Relaxed structures: Fm-3m Co(111) on P63/mmc Cr2AlC(0001)

4 cells of Co(111) on 3 of Cr2AlC(0001), with [1-10] along [1-100]; the film is strained by −1.2% and −1.2% in the plane and +1.4% along its normal. The learned potential PET-MAD placed the film on the substrate, for up to three pairs of terminations. DFT then relaxed up to 6 Å on each side of the interface, with the rest of the substrate held and the rest of the film rigid, and the same atoms of each slab alone.

The interface (Al6C6Co24Cr12), relaxed in r2SCAN+rVV10:
48
Lattice="0 4.8917 0 -4.2363 -2.4459 0 0 0 36" pbc="T T F"
Al -1.417 -0.809 6.524
Al -2.829 1.637 6.524
Al -0.005 1.637 6.524
Cr -2.824 -1.628 8.699
Cr -1.412 0.818 8.699
Cr 0 3.264 8.699
C -2.824 0.004 9.757
C 0 0.004 9.757
C -1.412 2.45 9.757
Cr -4.235 -0.813 10.838
Cr -1.411 -0.813 10.838
Cr -2.823 1.633 10.838
Al -2.819 -1.623 12.917
Al -1.418 0.804 12.917
Al -0.012 3.272 12.918
Cr -2.829 1.643 14.976
Cr -0.017 1.627 14.995
Cr -1.41 4.073 15.031
C -2.821 0.004 16.067
C -1.425 2.457 16.122
C -0.011 4.883 16.114
Cr -2.841 -1.616 17.175
Cr -4.196 0.81 17.175
Cr -1.458 0.815 17.174
Co -2.794 -0.164 19.317
Co -2.795 2.178 19.333
Co -0.582 1.082 19.351
Co -0.777 3.526 19.372
Co -4.208 -0.16 21.372
Co -2.071 1.028 21.355
Co -4.208 2.257 21.375
Co -2.124 3.479 21.367
Co -3.509 -1.404 23.393
Co -1.388 -0.184 23.389
Co -3.503 1.041 23.39
Co -1.389 2.264 23.388
Co -2.801 -0.183 25.423
Co -0.683 1.04 25.423
Co -2.801 2.263 25.423
Co -0.683 3.486 25.423
Co -4.213 -0.183 27.472
Co -2.095 1.04 27.472
Co -4.213 2.263 27.472
Co -2.095 3.486 27.472
Co -3.507 -1.406 29.522
Co -1.389 -0.183 29.522
Co -3.507 1.04 29.522
Co -1.389 2.263 29.522

The strained slab of Fm-3m Co(111) alone (Co24), relaxed in r2SCAN+rVV10:
24
Lattice="0 4.8917 0 -4.2363 -2.4459 0 0 0 24" pbc="T T F"
Co -2.811 -0.182 6.979
Co -0.693 1.041 6.979
Co -2.811 2.264 6.979
Co -0.693 3.487 6.979
Co -4.221 -0.18 8.944
Co -2.103 1.043 8.944
Co -4.221 2.266 8.944
Co -2.103 3.489 8.944
Co -3.514 -1.401 10.996
Co -1.396 -0.178 10.996
Co -3.514 1.045 10.996
Co -1.396 2.268 10.996
Co -2.809 -0.18 13.025
Co -0.691 1.043 13.025
Co -2.809 2.266 13.025
Co -0.691 3.489 13.025
Co -4.222 -0.18 15.074
Co -2.103 1.043 15.074
Co -4.222 2.266 15.074
Co -2.103 3.489 15.074
Co -3.516 -1.403 17.124
Co -1.397 -0.18 17.124
Co -3.516 1.043 17.124
Co -1.397 2.266 17.124

The interface (Al6C6Co24Cr12), relaxed in r2SCAN+rVV10:
48
Lattice="0 4.8917 0 -4.2363 -2.4459 0 0 0 35.84" pbc="T T F"
Cr -4.234 -0.815 6.509
Cr -2.822 1.631 6.509
Cr -1.41 4.077 6.509
C -4.235 -2.445 7.52
C -2.823 0.001 7.52
C -1.411 2.447 7.52
Cr -4.232 0.817 8.614
Cr -1.408 0.816 8.614
Cr -2.82 3.262 8.614
Al -1.412 -0.815 10.713
Al -2.824 1.631 10.713
Al 0 1.631 10.713
Cr -4.235 0.814 12.799
Cr -1.41 0.811 12.802
Cr -2.822 3.258 12.775
C -2.821 0.004 13.893
C -1.405 2.438 13.891
C -0.003 4.886 13.896
Cr -4.235 -0.814 14.962
Cr -2.818 1.626 14.962
Cr -1.412 4.069 14.961
Al -1.353 0.78 17.031
Al -2.854 3.232 17.037
Al -0.004 3.313 17.034
Co -4.14 2.47 19.124
Co -4.124 -0.069 19.201
Co -2.096 1.309 19.205
Co -1.932 3.743 19.178
Co -3.404 -1.216 21.188
Co -1.306 0.05 21.188
Co -3.449 1.24 21.196
Co -1.305 2.476 21.203
Co -2.722 0.022 23.213
Co -0.599 1.247 23.215
Co -2.72 2.464 23.219
Co -0.607 3.695 23.219
Co -4.136 0.017 25.251
Co -2.018 1.24 25.251
Co -4.136 2.463 25.251
Co -2.018 3.686 25.251
Co -3.43 -1.206 27.3
Co -1.312 0.017 27.3
Co -3.43 1.24 27.3
Co -1.312 2.463 27.3
Co -2.724 0.017 29.35
Co -0.606 1.24 29.35
Co -2.724 2.463 29.35
Co -0.606 3.686 29.35
